Relaxed point defects in Sr4Ti3O10 (I4/mmm)

Each is one defect in a periodic cell, named by the atoms that it adds and removes. Nearby atoms may have rearranged, and its site needn't be the most stable one. Unless it was free, the lattice is the bulk crystal's, which may come from another functional.

Pb in place of one Ti atom (O50PbSr20Ti14), relaxed in r2SCAN:
85
Lattice="7.8092 3.9046 0 3.9046 -7.8092 0 1.9523 1.9523 -14.0721" pbc="T T T"
O 5.859 -5.864 -12.207
Sr 7.828 -3.877 -12.181
Sr 3.931 -0.017 -12.175
Sr 7.811 0.003 -12.159
Sr 11.691 0.021 -12.176
Sr 7.793 3.883 -12.181
O 9.728 -1.964 -12.135
O 5.85 -1.914 -12.136
O 9.774 1.926 -12.134
O 5.889 1.964 -12.134
O 9.759 -3.905 -10.167
O 5.884 -3.782 -10.158
O 3.907 -1.95 -10.168
O 7.796 -1.927 -10.174
O 11.594 -1.925 -10.155
O 5.882 0.016 -10.171
O 9.745 -0.015 -10.174
O 7.825 1.93 -10.175
Pb 5.857 -5.855 -10.102
Ti 9.705 -1.965 -10.127
Ti 5.848 -1.891 -10.126
O 4.026 1.914 -10.145
Ti 9.774 1.895 -10.126
Ti 5.915 1.969 -10.127
O 9.739 3.785 -10.138
Sr 7.811 0.002 -8.353
Sr 3.875 -3.881 -8.343
Sr 7.828 -3.871 -8.341
Sr 3.938 -0.025 -8.344
Sr 7.789 3.873 -8.346
O 9.696 -1.973 -8.163
O 5.841 -1.885 -8.162
O 9.778 1.878 -8.161
O 5.929 1.975 -8.161
O 5.854 -5.844 -7.986
O 3.887 -3.888 -5.885
O 7.823 -3.892 -5.885
O 3.92 -0.013 -5.885
O 7.809 -0.003 -5.883
O 7.794 3.888 -5.89
Sr 5.857 -1.951 -5.687
Sr 9.753 -1.945 -5.689
Sr 5.854 1.944 -5.688
Sr 9.764 1.944 -5.689
Sr 5.859 -5.853 -5.633
Ti 7.802 3.899 -3.956
O 3.897 -5.859 -3.909
Ti 3.899 -3.903 -3.937
O 5.854 -3.901 -3.908
Ti 7.81 -3.902 -3.936
O 9.76 -3.905 -3.899
O 3.902 -1.952 -3.9
O 7.811 -1.954 -3.904
O 1.949 -0.007 -3.908
Ti 3.905 -0.006 -3.937
O 5.857 -0.005 -3.903
Ti 7.805 -0.002 -3.937
O 9.758 0.003 -3.904
O 3.907 1.952 -3.909
O 7.803 1.951 -3.903
O 3.898 -3.897 -1.964
O 7.797 -3.909 -1.964
O 3.915 0.009 -1.964
O 7.815 -0.011 -1.962
O 7.811 3.906 -1.971
Sr 5.865 -5.849 -1.936
Sr 1.958 -1.959 -1.941
Sr 5.857 -1.953 -1.932
Sr 9.755 -1.943 -1.94
Sr 5.848 1.944 -1.942
Ti 7.811 3.905 -0.057
O 3.903 -5.851 -0.025
O 1.954 -3.904 -0.009
Ti 3.908 -3.906 -0.008
O 5.852 -3.908 -0.02
Ti 7.814 -3.899 -0.009
O 9.757 -3.907 -0.028
O 7.813 -1.957 -0.015
O 3.903 -1.944 -0.021
O 1.959 0.006 -0.028
Ti 3.902 -0.002 -0.009
O 5.864 0.005 -0.017
Ti 7.808 0.006 -0.01
O 7.813 1.948 -0.031
O 3.906 1.954 -0.011

Pb in place of one Ti atom (O50PbSr20Ti14, charge +2), loosely relaxed in r2SCAN:
85
Lattice="7.8092 3.9046 0 3.9046 -7.8092 0 1.9523 1.9523 -14.0721" pbc="T T T"
O 9.565 -0.058 -14.056
O 5.853 -4.5 -12.687
O 5.859 -1.879 -12.143
O 9.761 -1.945 -12.115
Sr 3.939 0 -12.082
Sr 7.787 0.025 -12.083
Sr 11.467 0.038 -12.054
O 5.89 1.927 -12.138
O 9.753 1.959 -12.144
Sr 7.78 3.88 -12.096
O 5.828 -5.887 -12.012
Sr 8.039 -3.847 -12.036
O 9.795 -3.893 -10.157
O 7.809 -1.952 -10.169
O 3.9 -1.932 -10.192
O 5.862 0.013 -10.169
O 7.815 1.977 -10.173
O 9.755 3.965 -10.245
O 5.861 -3.903 -10.073
Ti 5.866 -1.966 -10.143
Ti 9.777 -1.929 -10.094
O 11.71 -1.911 -10.081
O 9.731 0.029 -10.139
Ti 5.848 1.938 -10.101
O 3.912 1.976 -10.123
Ti 9.745 1.996 -10.133
Ti 5.855 -5.821 -9.948
Sr 7.845 -3.858 -8.365
Sr 3.869 -3.828 -8.371
Sr 3.935 -0.026 -8.374
Sr 7.792 0.007 -8.38
Sr 7.793 3.882 -8.381
O 5.85 -1.906 -8.196
O 9.715 -1.943 -8.172
O 5.883 1.952 -8.185
O 9.78 2.033 -8.212
O 5.869 -5.906 -8.105
O 7.798 -3.917 -5.923
O 3.881 -3.759 -5.932
O 3.935 -0.026 -5.904
O 7.825 0.079 -5.896
O 7.783 3.795 -5.949
Sr 5.915 -5.85 -5.708
Sr 5.844 -1.948 -5.727
Sr 9.719 -1.92 -5.744
Sr 5.851 1.937 -5.729
Sr 9.767 1.949 -5.739
O 3.896 -5.83 -4.189
Ti 7.805 3.91 -4.078
Ti 3.914 -3.937 -4.018
O 5.847 -3.905 -3.955
Ti 7.82 -3.892 -4.007
O 7.805 -1.946 -3.977
O 1.953 -0.015 -3.975
Ti 3.898 -0.027 -3.984
Ti 7.801 0.022 -3.975
O 9.749 -3.904 -3.948
O 3.914 -1.954 -3.852
O 5.865 0.011 -3.928
O 9.759 0.022 -3.923
O 3.908 1.954 -3.932
O 7.799 1.987 -3.79
O 11.733 -3.426 -2.152
Sr 5.954 -5.796 -2.077
Sr 9.657 -1.922 -2.071
O 7.743 -3.889 -1.98
Sr 2.037 -2.036 -2.048
Sr 5.86 -1.943 -2.022
O 7.814 -0.096 -1.972
O 3.936 0.029 -1.975
Sr 5.777 1.878 -2.036
O 3.899 -4.086 -1.942
Pb 7.813 3.853 -0.204
O 9.672 -3.804 -0.072
O 3.896 -1.984 -0.097
O 8.005 1.815 -0.1
O 5.781 -4.2 -0.004
Ti 7.734 -3.912 -0.035
Ti 3.89 -3.781 0
O 9.827 -0.324 -0.008
Ti 7.796 -0.092 -0.031
O 5.879 0.013 -0.028
O 2.051 0.101 -0.015
Ti 3.952 0.08 -0.026
O 4.032 1.956 -0.002

Pb in place of one Ti atom (O50PbSr20Ti14, charge +1, atomic moments summing to 0.8 μB), loosely relaxed in r2SCAN:
85
Lattice="7.8092 3.9046 0 3.9046 -7.8092 0 1.9523 1.9523 -14.0721" pbc="T T T"
O 11.596 -1.924 -14.059
O 9.588 -0.016 -14.069
O 4.035 1.818 -13.977
O 5.848 -2.152 -12.188
O 9.754 2.07 -12.168
Sr 7.994 -3.799 -12.064
O 9.713 -1.936 -12.136
Sr 4.009 -0.034 -12.113
Sr 7.815 0.074 -12.103
Sr 11.479 0.123 -12.101
O 5.941 1.971 -12.141
Sr 7.715 3.891 -12.145
O 1.947 1.364 -11.975
O 5.831 -4.971 -11.917
O 5.858 0.015 -10.279
O 9.783 -3.884 -10.188
O 3.908 -1.946 -10.185
O 7.806 -1.938 -10.17
O 11.72 -1.906 -10.169
O 9.74 0.018 -10.223
Ti 5.856 1.949 -10.159
O 3.901 1.99 -10.192
O 7.817 1.969 -10.163
Ti 5.863 -1.974 -10.057
Ti 9.767 -1.897 -10.141
Ti 9.753 2.035 -10.081
Ti 5.855 -5.803 -10.039
O 9.771 3.883 -9.964
O 5.875 -3.826 -9.782
Sr 3.838 -3.871 -8.362
Sr 7.895 -3.884 -8.376
Sr 3.942 0.026 -8.379
Sr 7.799 0.035 -8.395
Sr 7.779 3.925 -8.41
O 9.762 -1.923 -8.201
O 5.859 -1.717 -8.166
O 9.77 1.848 -8.174
O 5.841 1.942 -8.217
O 5.858 -5.902 -8.144
O 7.778 3.823 -6.003
O 7.78 -3.911 -5.938
O 3.911 -3.781 -5.918
O 3.955 -0.017 -5.915
O 7.82 0.035 -5.92
Sr 9.723 -1.899 -5.757
Sr 5.895 -5.817 -5.749
Sr 5.85 -1.922 -5.734
Sr 5.866 1.947 -5.748
Sr 9.767 1.953 -5.744
O 3.899 -5.83 -4.151
Ti 7.808 3.944 -4.11
Ti 3.908 -3.9 -4.001
Ti 7.82 -3.871 -4.017
O 9.751 -3.885 -3.991
O 7.811 -1.947 -3.991
O 1.966 0.012 -4.041
Ti 3.9 0.005 -4.002
Ti 7.8 0.047 -3.985
O 5.852 -3.895 -3.932
O 5.86 0.016 -3.927
O 9.768 0.021 -3.939
O 3.915 1.963 -3.943
O 7.807 1.97 -3.913
O 3.91 -1.95 -3.848
O 7.867 4.078 -2.205
Sr 5.953 -5.775 -2.117
Sr 9.655 -1.884 -2.087
O 7.789 -3.871 -1.997
Sr 1.952 -1.919 -2.026
Sr 5.875 -1.885 -2.01
O 7.823 -0.087 -2.017
O 3.873 0.015 -1.983
Sr 5.846 1.988 -2.008
O 3.889 -4.14 -1.943
O 7.836 1.932 -0.253
Pb 3.927 -7.563 -0.115
O 5.792 -4.185 -0.053
O 5.874 0.022 -0.071
Ti 3.956 0.105 -0.052
Ti 3.909 -3.798 -0.018
Ti 7.735 -3.834 -0.046
O 3.991 -2.01 -0.036
O 9.787 -0.193 -0.04
Ti 7.797 0.082 -0.044
O 3.943 1.95 -0.038
